Relaxed point defects in Ge2AsTe6 (C2/c)

Each is one defect in a periodic cell, named by the atoms that it adds and removes. Nearby atoms may have rearranged, and its site needn't be the most stable one. Unless it was free, the lattice is the bulk crystal's, which may come from another functional.

One interstitial H atom (As4Ge8HTe24), relaxed in r2SCAN+rVV10 with the lattice free:
37
Lattice="3.6035 -5.7595 6.5947 3.5941 5.7239 6.5681 -13.9201 0.014 -0.1974" pbc="T T T"
As -7.775 -0.779 1.449
Te -10.506 -1.117 2.579
Ge 1.47 0.943 3.104
Te -2.593 1.098 3.062
Ge -4.714 -0.984 3.304
Te -0.662 -0.941 3.408
Te -7.063 -2.513 3.514
Te -6.81 1.27 3.646
Te -0.15 3.208 3.702
As -9.345 0.947 4.619
Te 1.647 1.273 5.925
Te -5.157 -4.542 6.005
Te -4.94 3.235 6.038
Ge -0.242 -0.807 6.149
Te 2.098 -2.46 6.176
Te -4.255 -0.996 6.23
Ge -7.33 4.674 6.31
Te 2.567 4.734 6.444
Te -8.199 -1.39 6.522
Te -9.393 -4.739 6.574
Ge -6.405 0.861 6.603
Ge 0.496 -4.668 6.701
Te -2.381 1.047 6.671
Te -1.799 -3.094 6.907
Te -8.79 2.414 6.882
Te -1.57 4.675 6.99
H -8.733 -0.745 8.027
As 2.435 -0.934 8.401
Te -6.592 -3.115 9.258
Te 0.365 2.462 9.3
Te 0.03 -1.337 9.379
Te -6.065 0.924 9.482
Ge -1.972 0.938 9.494
Te -4.182 -1.113 9.921
Ge -8.18 -0.852 10.16
Te 3.884 1.233 10.479
As 0.927 0.943 11.549

One interstitial C atom (As8CGe16Te48), relaxed in r2SCAN+rVV10 with the lattice free:
73
Lattice="3.412 -11.4892 -6.3953 -6.8476 -0.0331 12.8367 -20.8447 22.9635 12.674" pbc="T T T"
Te -0.113 -7.002 -3.726
As 0.645 -4.787 -1.559
Te -1.648 -8.287 -0.549
Te -1.847 -4.546 -0.467
Te -0.909 -1.02 -0.199
Te -5.241 -1.132 0.385
As -1.01 -6.662 1.547
Te -3.475 -7.014 2.679
Te -3.325 -3.26 2.755
Ge -5.641 -4.842 2.987
Te -2.605 1.035 3.015
Te -7.841 4.644 3.267
Ge -4.786 -0.952 3.383
Te -6.952 1.133 3.645
Te -7.055 -2.532 3.674
As -9.566 0.855 4.737
As -2.726 -4.934 5.029
Te -12.016 8.916 5.839
Te -5.031 -8.322 5.933
Te -5.235 -4.651 5.946
Te -11.403 4.714 6.135
Ge -7.402 4.719 6.13
Ge -14.316 10.497 6.075
Te -4.393 -1.071 6.183
Ge -13.56 6.633 6.339
Te -9.539 6.74 6.542
Ge -6.51 0.939 6.581
Te -8.869 2.475 6.834
Te -8.627 -1.181 6.856
As -11.348 10.564 7.992
As -4.43 -6.744 8.105
Te -13.952 10.264 9.022
Te -13.744 13.988 9.032
Te -6.754 -3.283 9.16
Te -12.998 6.827 9.3
Ge -16.039 12.391 9.289
Te -5.962 1.064 9.425
Te -18.201 10.455 9.643
Te -11.287 4.586 9.743
Ge -15.275 16.309 9.652
Ge -8.25 -0.883 9.807
Te -10.527 -2.52 10.042
Ge -15.156 5.517 10.041
Te -17.542 14.644 9.962
Te -10.282 1.173 10.098
As -13.079 0.745 11.421
Te -15.683 12.572 12.217
Te -15.427 8.894 12.303
Te -14.746 4.739 12.547
Ge -10.786 4.704 12.53
Ge -17.726 10.5 12.492
Te -12.87 6.809 12.943
Te -19.894 12.377 12.88
Ge -9.928 0.88 12.978
Ge -17.035 6.637 13.012
Te -19.255 19.752 13.104
Te -18.968 15.891 13.205
Te -12.221 2.462 13.344
As -14.632 10.591 14.308
C -18.841 15.404 15.335
Te -17.395 10.175 15.431
Te -17.276 13.914 15.434
Ge -19.375 12.085 15.652
Te -16.533 6.68 15.789
Ge -12.526 6.667 15.761
Te -21.609 10.395 16.063
Te -20.79 14.573 16.075
Te -20.718 18.443 16.379
Te -19.039 12.56 18.716
Te -23.326 12.472 19.28
Te -22.424 16.035 19.561
Te -22.689 19.731 19.639
Te -24.116 18.322 22.799

One interstitial F atom (As8FGe16Te48), relaxed in r2SCAN+rVV10 with the lattice free:
73
Lattice="-3.4589 -11.5004 6.3871 -6.8809 0.0619 12.899 -20.951 -23.0236 12.6879" pbc="T T T"
Te -3.292 -3.241 2.732
As -2.756 -4.768 4.884
Te -5.279 -4.462 5.876
Te -5.073 -8.251 5.952
Ge -7.406 -6.737 6.165
Ge -6.586 -10.588 6.567
Te -8.908 -9.01 6.707
As -11.283 -12.404 7.989
As -4.486 -6.707 8.126
Te -6.925 -6.929 9.15
Te -6.8 -3.174 9.174
Ge -9.082 -16.424 9.308
Te -13.151 -16.174 9.354
Te -6.048 -10.487 9.354
Ge -8.223 -12.481 9.752
Te -10.568 -13.988 10.007
Te -10.339 -10.266 10.082
Te -17.909 -19.686 11.066
Te -16.123 -21.67 11.992
Te -8.519 -8.264 12.312
Te -8.602 -4.66 12.513
Te -14.812 -18.14 12.572
Te -7.799 -12.545 12.632
Ge -10.808 -6.682 12.696
Te -20.093 -22.073 12.879
Te -12.979 -16.093 12.978
Ge -9.978 -10.551 13.085
Te -12.07 -12.649 13.312
Te -12.299 -8.981 13.258
As -14.738 -12.328 14.249
As -7.634 -6.49 14.181
Te -17.459 -24.15 15.327
Te -17.228 -20.402 15.509
Te -10.602 -6.928 15.565
Ge -12.584 -16.252 15.748
Ge -19.502 -22.101 15.75
Te -16.544 -16.132 15.812
Te -9.622 -10.452 15.886
Te -21.662 -24.078 16.028
Te -14.757 -18.227 16.16
Ge -11.742 -12.443 16.207
Te -20.797 -27.586 16.404
Ge -18.733 -18.143 16.384
Te -13.87 -10.263 16.42
Te -14.047 -14.037 16.489
As -16.337 -22.031 17.462
Te -18.903 -25.492 18.565
Te -19.198 -21.862 18.696
Ge -21.216 -23.919 18.835
Te -23.362 -22.087 19.116
Te -18.3 -18.218 19.085
Te -11.33 -12.503 19.069
Ge -20.426 -27.735 19.274
Te -16.422 -16.152 19.404
Te -22.75 -26.198 19.542
Te -22.317 -29.892 19.666
Te -15.475 -12.68 19.803
F -24.156 -20.678 21.71
Te -20.842 -24.187 21.767
Ge -22.982 -22.132 21.913
Te -20.812 -20.365 21.902
Te -25.214 -23.979 22.473
Te -18.147 -18.174 22.622
Ge -22.13 -17.843 22.606
Te -24.474 -31.297 22.826
Te -24.302 -27.494 22.853
As -19.792 -22.02 23.747
As -26.865 -27.77 23.898
Te -22.384 -25.332 25.111
Ge -24.778 -23.83 25.388
Ge -23.893 -27.61 25.725
Te -26.247 -26.144 26.017
Te -26.045 -29.819 26.068

One interstitial S atom (As8Ge16STe48), relaxed in r2SCAN+rVV10 with the lattice free:
73
Lattice="3.4655 -11.5269 -6.2715 -6.9107 -0.0991 12.7321 -21.0467 23.0678 12.4459" pbc="T T T"
Te -0.133 -6.954 -3.655
As 0.858 -4.922 -1.566
Te -1.752 -4.727 -0.354
Te -1.031 -1.05 -0.252
Te -5.237 -1.135 0.358
As -0.959 -6.585 1.436
Te -3.396 -3.212 2.548
Te -3.45 -6.965 2.692
Ge -5.637 -4.896 2.925
Te -2.662 1.003 2.923
Te -7.864 4.83 3.138
Ge -4.874 -0.905 3.284
Te -6.935 1.091 3.57
Te -7.102 -2.629 3.658
As -2.611 -4.827 4.6
As -9.583 0.625 4.924
Te -5.132 3.167 5.677
Te -5.238 -4.685 5.843
Te -12.123 8.852 5.756
Te -5.07 -8.399 5.879
Ge -14.48 10.447 5.945
Te -11.444 4.696 5.985
Ge -7.425 4.766 5.957
Te -4.342 -1.044 6.093
Ge -13.668 6.592 6.404
Te -9.604 6.759 6.381
Ge -6.529 0.872 6.529
Te -8.648 -1.174 6.709
Te -8.826 2.477 6.819
As -11.39 10.503 7.901
As -4.502 -6.761 8.018
Te -14.038 10.331 8.855
Te -13.824 14.152 8.95
Te -6.769 -3.285 9.09
Te -13.227 6.68 9.201
Ge -16.134 12.464 9.162
Te -6.063 0.946 9.33
Te -11.345 4.663 9.544
Te -18.33 10.544 9.45
Ge -15.427 16.486 9.469
Ge -8.281 -0.996 9.732
Te -17.652 14.77 9.723
Te -10.563 -2.64 9.941
Te -10.388 1.09 9.891
As -12.957 0.801 10.995
Te -15.589 8.96 11.972
Te -15.696 12.624 12.029
Ge -10.864 4.734 12.343
Ge -17.879 10.624 12.276
Te -14.973 4.797 12.385
Te -20.105 12.593 12.64
Ge -17.076 6.78 12.706
Te -12.947 6.772 12.714
Ge -10.038 0.849 12.852
Te -19.227 16.099 12.854
Te -19.418 19.774 12.975
Te -12.353 2.471 13.082
As -14.921 10.51 14.216
Te -17.442 10.266 15.192
Te -17.328 13.987 15.211
Ge -12.552 6.621 15.431
Ge -19.72 12.613 15.489
Te -16.627 6.82 15.568
Te -21.796 10.435 15.791
Ge -18.986 16.218 15.761
S -20.888 14.642 15.919
Te -20.965 18.338 16.069
Te -19.069 12.182 18.34
Te -20.95 14.366 18.803
Te -23.525 12.325 18.981
Te -22.881 19.913 19.17
Te -22.881 16.491 19.299
Te -24.437 18.378 22.494

One interstitial P atom (As8Ge16PTe48), relaxed in r2SCAN+rVV10 with the lattice free:
73
Lattice="-3.4053 -11.4524 6.2957 -6.9413 0.158 12.8005 -20.9511 -22.8245 12.5151" pbc="T T T"
Te -3.363 -3.173 2.644
As -2.71 -4.804 4.787
Te -5.048 -8.196 5.865
Te -5.213 -4.497 5.862
Ge -7.347 -6.633 6.147
Ge -6.384 -10.554 6.365
Te -8.836 -8.894 6.757
As -11.292 -12.297 7.779
As -4.476 -6.495 8.228
Te -6.831 -3.127 9.059
Te -13.178 -16.263 9.246
Te -6.039 -10.397 9.235
Te -6.955 -6.791 9.154
Ge -9.104 -16.181 9.267
Ge -8.249 -12.355 9.618
Te -10.586 -13.923 9.903
Te -10.421 -10.207 9.889
As -6.193 -4.659 11.269
Te -15.649 -21.742 11.977
P -17.1 -17.4 12.045
Te -8.583 -8.108 12.241
Te -8.723 -4.417 12.3
Te -14.593 -18.683 12.425
Te -7.841 -12.371 12.458
Ge -10.923 -6.549 12.564
Te -19.964 -21.853 12.661
Te -13.096 -16.227 12.811
Ge -10.067 -10.432 12.841
Te -12.118 -12.51 13.107
Te -12.347 -8.841 13.164
As -14.776 -12.117 14.23
As -7.889 -6.548 14.364
Te -17.242 -20.22 15.229
Te -17.412 -23.921 15.278
Ge -19.485 -21.906 15.46
Ge -12.581 -16.126 15.556
Te -10.378 -6.72 15.55
Te -9.529 -10.348 15.683
Te -21.696 -23.762 15.901
Te -16.566 -15.936 15.87
Ge -11.684 -12.283 15.974
Te -14.748 -18.129 16.061
Ge -18.801 -17.964 16.068
Te -20.743 -27.566 16.177
Te -21.02 -19.626 16.269
Te -13.986 -13.829 16.304
Te -13.877 -10.201 16.289
As -16.416 -21.91 17.225
Te -18.984 -25.226 18.378
Te -19.14 -21.591 18.428
Ge -21.252 -23.523 18.657
Te -18.352 -18.079 18.842
Te -11.282 -12.319 18.888
Te -23.507 -21.708 19.02
Te -22.66 -29.761 19.209
Te -16.504 -16.013 19.23
Te -22.889 -25.837 19.401
Te -15.655 -12.404 19.476
Ge -20.505 -26.926 19.621
Te -20.66 -20.313 21.496
Te -20.788 -23.883 21.724
Ge -22.98 -21.884 21.823
Ge -22.18 -18.121 22.055
Te -25.217 -23.781 22.285
Te -18.186 -18.062 22.435
Te -24.305 -27.374 22.581
As -19.911 -21.947 23.681
Te -22.461 -25.278 24.852
Ge -24.777 -23.656 25.132
Ge -23.973 -27.61 25.477
Te -26.02 -29.641 25.66
Te -26.246 -25.92 25.863
Te -27.933 -31.129 28.792
